Relaxed crystal structures

Tm3AsSe2 (Immm), relaxed in r2SCAN:
{"group": "Immm", "cell": {"a": 4.014, "b": 5.653, "c": 12.071}, "sites": [["Tm", "2a", 0, 0, 0], ["Tm", "4i", 0, 0, 0.342], ["As", "2d", 0.5, 0, 0.5], ["Se", "4j", 0.5, 0, 0.1689]]}

Ca6As2Se3 (C2/m), relaxed in r2SCAN:
{"group": "C2/m", "cell": {"a": 7.355, "b": 12.643, "c": 7.381, "beta": 109.01}, "sites": [["As", "4g", 0, 0.169, 0], ["Se", "2c", 0, 0, 0.5], ["Se", "4h", 0, 0.3469, 0.5], ["Ca", "4i", 0.2173, 0, 0.2515], ["Ca", "8j", 0.2725, 0.3147, 0.2581]]}

Ca3As2 (Fddd), no spin, relaxed in r2SCAN:
{"group": "Fddd", "origin": 1, "cell": {"a": 12.217, "b": 8.847, "c": 25.497}, "sites": [["As", "16g", 0, 0, 0.0894], ["As", "16g", 0, 0, 0.2622], ["Ca", "16f", 0, 0.2041, 0], ["Ca", "32h", 0.2297, 0.0313, 0.0744]]}

V2AsSe (P21/m), relaxed in PBEsol:
{"group": "P2_1/m", "cell": {"a": 5.885, "b": 3.341, "c": 6.084, "beta": 89.77}, "sites": [["V", "2e", 0.0088, 0.25, 0.183], ["V", "2e", 0.5135, 0.25, 0.3235], ["As", "2e", 0.1924, 0.25, 0.5716], ["Se", "2e", 0.7033, 0.25, 0.9211]]}

V5As2Se2 (C2/m), relaxed in r2SCAN:
{"group": "I2/m", "cell": {"a": 9.465, "b": 3.362, "c": 9.398, "beta": 90.06}, "sites": [["V", "2a", 0, 0, 0], ["V", "4i", 0.305, 0, 0.3768], ["V", "4i", 0.6189, 0, 0.3087], ["As", "4i", 0.0636, 0, 0.2745], ["Se", "4i", 0.7245, 0, 0.0629]]}

VSe (P63/mmc), no spin, relaxed in r2SCAN:
{"group": "P6_3/mmc", "cell": {"a": 3.358, "c": 6.377}, "sites": [["V", "2a", 0, 0, 0], ["Se", "2c", "1/3", "2/3", 0.25]]}

Nb5As2Se2 (C2/m), relaxed in r2SCAN:
{"group": "I2/m", "cell": {"a": 9.884, "b": 3.473, "c": 9.923, "beta": 90.04}, "sites": [["Nb", "2a", 0, 0, 0], ["Nb", "4i", 0.3039, 0, 0.3687], ["Nb", "4i", 0.6283, 0, 0.3052], ["As", "4i", 0.0556, 0, 0.278], ["Se", "4i", 0.7199, 0, 0.055]]}

Zr2AsSe (P63/mmc), relaxed in r2SCAN:
{"group": "P6_3/mmc", "cell": {"a": 3.878, "c": 12.732}, "sites": [["Zr", "4f", "1/3", "2/3", 0.109], ["As", "2a", 0, 0, 0], ["Se", "2d", "1/3", "2/3", 0.75]]}

Nb6AsSe2 (Pnnm), relaxed in r2SCAN:
{"group": "Pnnm", "cell": {"a": 11.913, "b": 14.911, "c": 3.513}, "sites": [["Nb", "4g", 0.1433, 0.0159, 0], ["Nb", "4g", 0.0788, 0.2602, 0], ["Nb", "4g", 0.5833, 0.0787, 0], ["Nb", "4g", 0.4692, 0.3909, 0], ["Nb", "4g", 0.804, 0.201, 0], ["Nb", "4g", 0.88, 0.4277, 0], ["Se", "4g", 0.4189, 0.2035, 0], ["As", "4g", 0.2423, 0.4181, 0], ["Se", "4g", 0.6829, 0.3486, 0]]}

Zr3AsSe (Pnma), relaxed in r2SCAN:
{"group": "Pnma", "cell": {"a": 10.578, "b": 3.715, "c": 10.195}, "sites": [["Zr", "4c", 0.0481, 0.25, 0.1214], ["Zr", "4c", 0.378, 0.25, 0.0687], ["Zr", "4c", 0.21, 0.25, 0.7918], ["As", "4c", 0.3026, 0.25, 0.4975], ["Se", "4c", 0.4648, 0.25, 0.8206]]}

Ni6AsSe2 (P-62m), relaxed in PBEsol:
{"group": "P-62m", "cell": {"a": 6.065, "c": 3.512}, "sites": [["Ni", "3f", 0.2535, 0, 0], ["Ni", "3g", 0.6066, 0, 0.5], ["Se", "2c", "1/3", "2/3", 0], ["As", "1b", 0, 0, 0.5]]}

Zr3AsSe (Pnma), no spin, relaxed in r2SCAN:
{"group": "Pnma", "cell": {"a": 10.55, "b": 3.729, "c": 10.228}, "sites": [["Zr", "4c", 0.048, 0.25, 0.1241], ["Zr", "4c", 0.3821, 0.25, 0.0678], ["Zr", "4c", 0.2109, 0.25, 0.7888], ["Se", "4c", 0.3017, 0.25, 0.4954], ["As", "4c", 0.4665, 0.25, 0.8187]]}

Th3As2Se (Immm), relaxed in PBEsol:
{"group": "Immm", "cell": {"a": 4.194, "b": 5.921, "c": 12.54}, "sites": [["Th", "2a", 0, 0, 0], ["Th", "4i", 0, 0, 0.3306], ["Se", "2d", 0.5, 0, 0.5], ["As", "4j", 0.5, 0, 0.1661]]}

Th3AsSe2 (Immm), relaxed in r2SCAN:
{"group": "Immm", "cell": {"a": 4.232, "b": 5.958, "c": 12.644}, "sites": [["Th", "2a", 0, 0, 0], ["Th", "4i", 0, 0, 0.3365], ["As", "2d", 0.5, 0, 0.5], ["Se", "4j", 0.5, 0, 0.1669]]}
